Relaxed crystal structures

LiNbF6 (P-31c), relaxed in optB86b-vdW:
{"group": "P-31c", "cell": {"a": 5.304, "c": 9.465}, "sites": [["Nb", "2c", "1/3", "2/3", 0.25], ["Li", "2d", "2/3", "1/3", 0.25], ["F", "12i", 0.6161, 0.9817, 0.3627]]}

LiNbF6 (R-3), relaxed in optB86b-vdW:
{"group": "R-3", "cell": {"a": 4.954, "c": 27.615}, "sites": [["Nb", "6c", 0, 0, 0.0866], ["Li", "6c", 0, 0, 0.3333], ["F", "18f", 0.3136, -0.0001, 0.0408], ["F", "18f", 0.6801, 0.0008, 0.1211]]}

AlNbF8 (P-1), relaxed in optB86b-vdW:
{"group": "P-1", "cell": {"a": 4.999, "b": 4.961, "c": 11.064, "alpha": 89.78, "beta": 103.34, "gamma": 91.11}, "sites": [["Al", "1a", 0, 0, 0], ["Al", "1e", 0.5, 0.5, 0], ["Nb", "2i", 0.4, 0.2522, 0.3106], ["F", "2i", 0.1062, 0.0888, 0.1646], ["F", "2i", 0.5384, 0.4217, 0.1644], ["F", "2i", 0.2346, 0.0756, 0.422], ["F", "2i", 0.6838, 0.4253, 0.4211], ["F", "2i", 0.1622, 0.5445, 0.2846], ["F", "2i", 0.6099, 0.9623, 0.2801], ["F", "2i", 0.1905, 0.2912, 0.962], ["F", "2i", 0.6999, 0.2068, 0.9836]]}

InNbF8 (P-1), relaxed in optB86b-vdW:
{"group": "P-1", "cell": {"a": 5.546, "b": 5.442, "c": 11.412, "alpha": 89.25, "beta": 105.71, "gamma": 90.93}, "sites": [["In", "1a", 0, 0, 0], ["In", "1e", 0.5, 0.5, 0], ["Nb", "2i", 0.4017, 0.2533, 0.3218], ["F", "2i", 0.1092, 0.1229, 0.1813], ["F", "2i", 0.5357, 0.3873, 0.1809], ["F", "2i", 0.2486, 0.1103, 0.4312], ["F", "2i", 0.6758, 0.3923, 0.4319], ["F", "2i", 0.2105, 0.5396, 0.2925], ["F", "2i", 0.5636, 0.9695, 0.2931], ["F", "2i", 0.1525, 0.3238, 0.9487], ["F", "2i", 0.6602, 0.1744, 0.9689]]}

NaNbF6 (R-3), relaxed in optB86b-vdW:
{"group": "R-3", "cell": {"a": 5.345, "c": 28.141}, "sites": [["Nb", "6c", 0, 0, 0.0898], ["Na", "6c", 0, 0, 0.3334], ["F", "18f", 0.2886, 0.0004, 0.0449], ["F", "18f", 0.6992, -0.0001, 0.1228]]}

Na6Nb5SbF36 (P1), relaxed in optB86b-vdW:
{"group": "P1", "cell": {"a": 9.262, "b": 9.264, "c": 9.864, "alpha": 99.02, "beta": 71.73, "gamma": 119.99}, "sites": [["Sb", "1a", 0.9111, 0.0001, 0.2667], ["Nb", "1a", 0.2437, 0.6667, 0.2695], ["Nb", "1a", 0.5766, 0.3332, 0.2691], ["Nb", "1a", 0.0896, -0.0002, 0.7307], ["Nb", "1a", 0.4235, 0.6672, 0.7306], ["Nb", "1a", 0.7576, 0.3331, 0.7288], ["Na", "1a", 0.3353, 0.3342, -0.0009], ["Na", "1a", 0.6662, 0.0009, -0.0005], ["Na", "1a", -0.0009, 0.665, 0.0003], ["Na", "1a", 0.3351, 0.0007, -0.0012], ["Na", "1a", 0.6667, 0.6651, -0.0014], ["Na", "1a", -0.0002, 0.3342, -0.0012], ["F", "1a", 0.0509, 0.9043, 0.136], ["F", "1a", 0.0507, 0.1919, 0.1357], ["F", "1a", 0.763, 0.9039, 0.1357], ["F", "1a", 0.3851, 0.5708, 0.1343], ["F", "1a", 0.3844, 0.8588, 0.1343], ["F", "1a", 0.0962, 0.57, 0.1347], ["F", "1a", 0.7182, 0.2377, 0.1337], ["F", "1a", 0.7173, 0.5252, 0.1339], ["F", "1a", 0.43, 0.2372, 0.1337], ["F", "1a", 0.7757, 0.1011, 0.3689], ["F", "1a", 0.7759, 0.7981, 0.3692], ["F", "1a", 0.0789, 0.1012, 0.3693], ["F", "1a", 0.1103, 0.7667, 0.3683], ["F", "1a", 0.111, 0.4665, 0.3685], ["F", "1a", 0.411, 0.7673, 0.3684], ["F", "1a", 0.4429, 0.4328, 0.3683], ["F", "1a", 0.4438, 0.1327, 0.3678], ["F", "1a", 0.7442, 0.4339, 0.3677], ["F", "1a", 0.9487, 0.0959, 0.8665], ["F", "1a", 0.9496, 0.8082, 0.8667], ["F", "1a", 0.2369, 0.0962, 0.8658], ["F", "1a", 0.6162, 0.4293, 0.8634], ["F", "1a", 0.616, 0.1414, 0.8642], ["F", "1a", 0.904, 0.4301, 0.8644], ["F", "1a", 0.2812, 0.7621, 0.8662], ["F", "1a", 0.2824, 0.4745, 0.8653], ["F", "1a", 0.5705, 0.7629, 0.8658], ["F", "1a", 0.223, 0.8998, 0.6317], ["F", "1a", 0.2223, 0.2001, 0.6318], ["F", "1a", 0.9204, 0.898, 0.6339], ["F", "1a", 0.8913, 0.2329, 0.6321], ["F", "1a", 0.8912, 0.5336, 0.6298], ["F", "1a", 0.5903, 0.233, 0.6297], ["F", "1a", 0.557, 0.5674, 0.6313], ["F", "1a", 0.5555, 0.8685, 0.6335], ["F", "1a", 0.2562, 0.5669, 0.6316]]}

Na6BiNb5F36 (P1), relaxed in optB86b-vdW:
{"group": "P1", "cell": {"a": 9.287, "b": 9.289, "c": 9.9, "alpha": 98.99, "beta": 71.76, "gamma": 120}, "sites": [["Bi", "1a", 0.9084, 0.0001, 0.2754], ["Nb", "1a", 0.2442, 0.6666, 0.2684], ["Nb", "1a", 0.5769, 0.3329, 0.2681], ["Nb", "1a", 0.0895, 0, 0.733], ["Nb", "1a", 0.4228, 0.6666, 0.7319], ["Nb", "1a", 0.7571, 0.3336, 0.7299], ["Na", "1a", 0.3358, 0.3345, -0.0011], ["Na", "1a", 0.6662, 0.0007, -0.0013], ["Na", "1a", 0.9994, 0.6647, 0], ["Na", "1a", 0.3364, 0.0007, -0.0015], ["Na", "1a", 0.6662, 0.6644, -0.0014], ["Na", "1a", -0.0007, 0.3348, -0.0012], ["F", "1a", 0.056, 0.9003, 0.1356], ["F", "1a", 0.055, 0.2008, 0.1355], ["F", "1a", 0.7546, 0.8994, 0.1353], ["F", "1a", 0.3848, 0.5705, 0.1342], ["F", "1a", 0.3849, 0.8584, 0.1341], ["F", "1a", 0.0967, 0.5706, 0.1345], ["F", "1a", 0.7177, 0.2372, 0.1333], ["F", "1a", 0.7176, 0.5246, 0.1335], ["F", "1a", 0.4304, 0.2374, 0.1334], ["F", "1a", 0.7646, 0.1072, 0.379], ["F", "1a", 0.7665, 0.7839, 0.3791], ["F", "1a", 0.0896, 0.1087, 0.3794], ["F", "1a", 0.1122, 0.7671, 0.3679], ["F", "1a", 0.1106, 0.4672, 0.3678], ["F", "1a", 0.4105, 0.7656, 0.3678], ["F", "1a", 0.4446, 0.4332, 0.3671], ["F", "1a", 0.4436, 0.1334, 0.3671], ["F", "1a", 0.7439, 0.4324, 0.3667], ["F", "1a", 0.949, 0.096, 0.8677], ["F", "1a", 0.9494, 0.8086, 0.8678], ["F", "1a", 0.2364, 0.0957, 0.8674], ["F", "1a", 0.6163, 0.4293, 0.8642], ["F", "1a", 0.6166, 0.1421, 0.8645], ["F", "1a", 0.9037, 0.4304, 0.8645], ["F", "1a", 0.2814, 0.7617, 0.8664], ["F", "1a", 0.2819, 0.4746, 0.866], ["F", "1a", 0.5697, 0.7622, 0.8663], ["F", "1a", 0.2223, 0.9002, 0.6338], ["F", "1a", 0.2225, 0.2, 0.6346], ["F", "1a", 0.921, 0.8992, 0.636], ["F", "1a", 0.8907, 0.2339, 0.6332], ["F", "1a", 0.8897, 0.5331, 0.6307], ["F", "1a", 0.5895, 0.2332, 0.6319], ["F", "1a", 0.5555, 0.5665, 0.6334], ["F", "1a", 0.5552, 0.8674, 0.6348], ["F", "1a", 0.2565, 0.567, 0.6324]]}

Na6Nb5MoOF35 (P1), relaxed in optB86b-vdW:
{"group": "P1", "cell": {"a": 9.234, "b": 9.24, "c": 9.879, "alpha": 99.03, "beta": 71.7, "gamma": 119.96}, "sites": [["Mo", "1a", 0.9031, 0.005, 0.273], ["Nb", "1a", 0.2432, 0.6657, 0.2698], ["Nb", "1a", 0.5765, 0.333, 0.2703], ["Nb", "1a", 0.0902, 0.0002, 0.7295], ["Nb", "1a", 0.4234, 0.6668, 0.7309], ["Nb", "1a", 0.7562, 0.3341, 0.7313], ["Na", "1a", 0.3325, 0.3317, 0.0006], ["Na", "1a", 0.6658, 0.0005, -0.001], ["Na", "1a", -0.0003, 0.6706, 0.004], ["Na", "1a", 0.3284, -0.001, 0.0036], ["Na", "1a", 0.6676, 0.6669, -0.0001], ["Na", "1a", 0.0001, 0.3345, -0.0019], ["O", "1a", 0.7825, 0.0934, 0.3684], ["F", "1a", 0.0503, 0.9058, 0.1319], ["F", "1a", 0.048, 0.1897, 0.1355], ["F", "1a", 0.7641, 0.9054, 0.1357], ["F", "1a", 0.3851, 0.5695, 0.1347], ["F", "1a", 0.3848, 0.8583, 0.1356], ["F", "1a", 0.096, 0.5692, 0.1353], ["F", "1a", 0.7184, 0.2365, 0.1358], ["F", "1a", 0.7166, 0.525, 0.1358], ["F", "1a", 0.4293, 0.2374, 0.136], ["F", "1a", 0.7818, 0.8013, 0.3627], ["F", "1a", 0.0772, 0.0971, 0.3623], ["F", "1a", 0.1094, 0.7655, 0.37], ["F", "1a", 0.1104, 0.4642, 0.368], ["F", "1a", 0.4118, 0.7653, 0.3681], ["F", "1a", 0.4427, 0.4331, 0.3705], ["F", "1a", 0.4431, 0.1318, 0.3688], ["F", "1a", 0.7449, 0.4335, 0.3687], ["F", "1a", 0.9484, 0.0961, 0.8654], ["F", "1a", 0.9483, 0.8069, 0.8626], ["F", "1a", 0.2388, 0.0975, 0.8627], ["F", "1a", 0.6143, 0.4304, 0.865], ["F", "1a", 0.6138, 0.1418, 0.8662], ["F", "1a", 0.9031, 0.4317, 0.8663], ["F", "1a", 0.2823, 0.7629, 0.8658], ["F", "1a", 0.2829, 0.4738, 0.8651], ["F", "1a", 0.5715, 0.7631, 0.865], ["F", "1a", 0.2241, 0.9, 0.6299], ["F", "1a", 0.2225, 0.201, 0.6302], ["F", "1a", 0.9231, 0.902, 0.6296], ["F", "1a", 0.8902, 0.2334, 0.6332], ["F", "1a", 0.89, 0.5342, 0.6312], ["F", "1a", 0.5895, 0.2335, 0.6313], ["F", "1a", 0.5576, 0.567, 0.6309], ["F", "1a", 0.5572, 0.8671, 0.631], ["F", "1a", 0.2552, 0.5663, 0.6324]]}

Li6Nb5WOF35 (P1), relaxed in r2SCAN+rVV10:
{"group": "P1", "cell": {"a": 8.434, "b": 8.437, "c": 9.487, "alpha": 98.65, "beta": 72.67, "gamma": 119.96}, "sites": [["W", "1a", 0.9045, 0.0068, 0.2666], ["Nb", "1a", 0.2457, 0.667, 0.2627], ["Nb", "1a", 0.5794, 0.3335, 0.2626], ["Nb", "1a", 0.0872, -0.0003, 0.7374], ["Nb", "1a", 0.4197, 0.6664, 0.7379], ["Nb", "1a", 0.7541, 0.3329, 0.737], ["Li", "1a", 0.3366, 0.3343, -0.0022], ["Li", "1a", 0.6642, 0.0008, -0.0032], ["Li", "1a", -0.0002, 0.6726, 0.0052], ["Li", "1a", 0.3251, -0.0011, 0.0057], ["Li", "1a", 0.6665, 0.6645, -0.0022], ["Li", "1a", -0.0012, 0.3359, -0.0023], ["O", "1a", 0.7742, 0.1039, 0.3679], ["F", "1a", 0.0643, 0.8949, 0.1218], ["F", "1a", 0.0623, 0.206, 0.124], ["F", "1a", 0.7526, 0.8963, 0.1239], ["F", "1a", 0.3982, 0.561, 0.1222], ["F", "1a", 0.3987, 0.8773, 0.1233], ["F", "1a", 0.0814, 0.5601, 0.1234], ["F", "1a", 0.7313, 0.2273, 0.1224], ["F", "1a", 0.7297, 0.5435, 0.1229], ["F", "1a", 0.4154, 0.2298, 0.123], ["F", "1a", 0.7753, 0.7857, 0.3608], ["F", "1a", 0.0943, 0.1044, 0.3608], ["F", "1a", 0.1039, 0.7755, 0.3682], ["F", "1a", 0.1045, 0.4497, 0.3653], ["F", "1a", 0.4291, 0.773, 0.3652], ["F", "1a", 0.4375, 0.4427, 0.3679], ["F", "1a", 0.4349, 0.1163, 0.3652], ["F", "1a", 0.7625, 0.4417, 0.3653], ["F", "1a", 0.9346, 0.1054, 0.8779], ["F", "1a", 0.934, 0.7889, 0.876], ["F", "1a", 0.2516, 0.1067, 0.8765], ["F", "1a", 0.6022, 0.4395, 0.8765], ["F", "1a", 0.6009, 0.1231, 0.8772], ["F", "1a", 0.9176, 0.4397, 0.8772], ["F", "1a", 0.2685, 0.7718, 0.878], ["F", "1a", 0.268, 0.4552, 0.8774], ["F", "1a", 0.585, 0.772, 0.8774], ["F", "1a", 0.2301, 0.8907, 0.6345], ["F", "1a", 0.2301, 0.216, 0.6333], ["F", "1a", 0.9062, 0.8932, 0.6326], ["F", "1a", 0.8971, 0.2237, 0.6348], ["F", "1a", 0.8977, 0.549, 0.6329], ["F", "1a", 0.5715, 0.2258, 0.634], ["F", "1a", 0.5632, 0.5581, 0.6343], ["F", "1a", 0.5639, 0.8828, 0.6345], ["F", "1a", 0.2384, 0.5584, 0.6336]]}

Li6Nb5SbF36 (P3), relaxed in r2SCAN+rVV10:
{"group": "P3", "cell": {"a": 4.877, "c": 27.129}, "sites": [["Sb", "1a", 0, 0, 0.0869], ["Nb", "1a", 0, 0, 0.9125], ["Nb", "1c", "2/3", "1/3", 0.4206], ["Nb", "1c", "2/3", "1/3", 0.2452], ["Nb", "1b", "1/3", "2/3", 0.7544], ["Nb", "1b", "1/3", "2/3", 0.5791], ["Li", "1b", "1/3", "2/3", 0.0001], ["Li", "1c", "2/3", "1/3", 0.0001], ["Li", "1a", 0, 0, 0.3324], ["Li", "1b", "1/3", "2/3", 0.3326], ["Li", "1a", 0, 0, 0.6665], ["Li", "1c", "2/3", "1/3", 0.6663], ["F", "3d", 0.3114, -0.0003, 0.0412], ["F", "3d", 0.6726, 0.0008, 0.1217], ["F", "3d", 0.6837, 0.0002, 0.9594], ["F", "3d", 0.325, -0.0012, 0.8784], ["F", "3d", 0.9831, 0.3331, 0.3743], ["F", "3d", 0.3435, 0.3347, 0.4556], ["F", "3d", 0.3512, 0.3334, 0.2922], ["F", "3d", 0.9921, 0.3329, 0.2111], ["F", "3d", 0.6498, 0.6665, 0.7081], ["F", "3d", 0.0101, 0.668, 0.7894], ["F", "3d", 0.0179, 0.6668, 0.6261], ["F", "3d", 0.6587, 0.6659, 0.545]]}

Li5Nb4SbF30 (P3), relaxed in r2SCAN+rVV10:
{"group": "P3", "cell": {"a": 4.95, "c": 22.561}, "sites": [["Sb", "1a", 0, 0, -0.0004], ["Nb", "1b", "1/3", "2/3", 0.4055], ["Nb", "1b", "1/3", "2/3", 0.1967], ["Nb", "1c", "2/3", "1/3", 0.8036], ["Nb", "1c", "2/3", "1/3", 0.5947], ["Li", "1b", "1/3", "2/3", -0.0025], ["Li", "1a", 0, 0, 0.3012], ["Li", "1c", "2/3", "1/3", 0.301], ["Li", "1a", 0, 0, 0.6992], ["Li", "1b", "1/3", "2/3", 0.699], ["F", "3d", 0.3077, 0.3273, 0.0463], ["F", "3d", 0.0141, 0.3234, 0.9523], ["F", "3d", 0.647, 0.6668, 0.35], ["F", "3d", 0.0121, 0.6653, 0.447], ["F", "3d", 0.0196, 0.6668, 0.2523], ["F", "3d", 0.6528, 0.666, 0.155], ["F", "3d", 0.9804, 0.3334, 0.748], ["F", "3d", 0.3467, 0.3334, 0.8452], ["F", "3d", 0.3529, 0.3331, 0.6503], ["F", "3d", 0.9878, 0.3344, 0.5533]]}

Li6Nb5WOF35 (P1), relaxed in optB86b-vdW:
{"group": "P1", "cell": {"a": 8.591, "b": 8.586, "c": 9.635, "alpha": 98.58, "beta": 72.81, "gamma": 120.05}, "sites": [["W", "1a", 0.9266, 0.9915, 0.2477], ["Nb", "1a", 0.2474, 0.6665, 0.2599], ["Nb", "1a", 0.5813, 0.3328, 0.2593], ["Nb", "1a", 0.0855, -0.0004, 0.7405], ["Nb", "1a", 0.4196, 0.666, 0.74], ["Nb", "1a", 0.753, 0.332, 0.7389], ["Li", "1a", 0.3363, 0.3338, 0.998], ["Li", "1a", 0.6649, 0.0004, 0.0001], ["Li", "1a", 0.0015, 0.6675, 0.9996], ["Li", "1a", 0.332, 0.9981, 0.9997], ["Li", "1a", 0.6664, 0.6638, 0.9981], ["Li", "1a", 0.999, 0.3345, 0], ["O", "1a", 0.0583, 0.8993, 0.1277], ["F", "1a", 0.782, 0.1051, 0.3451], ["F", "1a", 0.0638, 0.2085, 0.1244], ["F", "1a", 0.75, 0.8948, 0.1246], ["F", "1a", 0.3973, 0.5619, 0.1221], ["F", "1a", 0.3977, 0.8756, 0.1224], ["F", "1a", 0.0837, 0.5616, 0.1223], ["F", "1a", 0.7299, 0.2297, 0.1199], ["F", "1a", 0.73, 0.5428, 0.1226], ["F", "1a", 0.4163, 0.2292, 0.1227], ["F", "1a", 0.7698, 0.7945, 0.3671], ["F", "1a", 0.0841, 0.1087, 0.3673], ["F", "1a", 0.1069, 0.7739, 0.3637], ["F", "1a", 0.1064, 0.4536, 0.3631], ["F", "1a", 0.4258, 0.7724, 0.3636], ["F", "1a", 0.441, 0.4406, 0.3624], ["F", "1a", 0.4375, 0.1199, 0.363], ["F", "1a", 0.7604, 0.4415, 0.3626], ["F", "1a", 0.9356, 0.1037, 0.8793], ["F", "1a", 0.9349, 0.7904, 0.8774], ["F", "1a", 0.2497, 0.105, 0.8773], ["F", "1a", 0.603, 0.4371, 0.8765], ["F", "1a", 0.602, 0.1238, 0.8769], ["F", "1a", 0.9162, 0.4377, 0.8767], ["F", "1a", 0.2695, 0.7702, 0.8771], ["F", "1a", 0.2693, 0.4569, 0.8775], ["F", "1a", 0.5831, 0.7706, 0.8778], ["F", "1a", 0.2257, 0.8922, 0.6375], ["F", "1a", 0.2264, 0.2127, 0.6369], ["F", "1a", 0.9067, 0.8935, 0.6367], ["F", "1a", 0.8934, 0.2246, 0.637], ["F", "1a", 0.8943, 0.5457, 0.6361], ["F", "1a", 0.574, 0.2259, 0.6355], ["F", "1a", 0.5606, 0.5593, 0.6366], ["F", "1a", 0.5605, 0.8797, 0.6376], ["F", "1a", 0.2411, 0.5595, 0.6361]]}
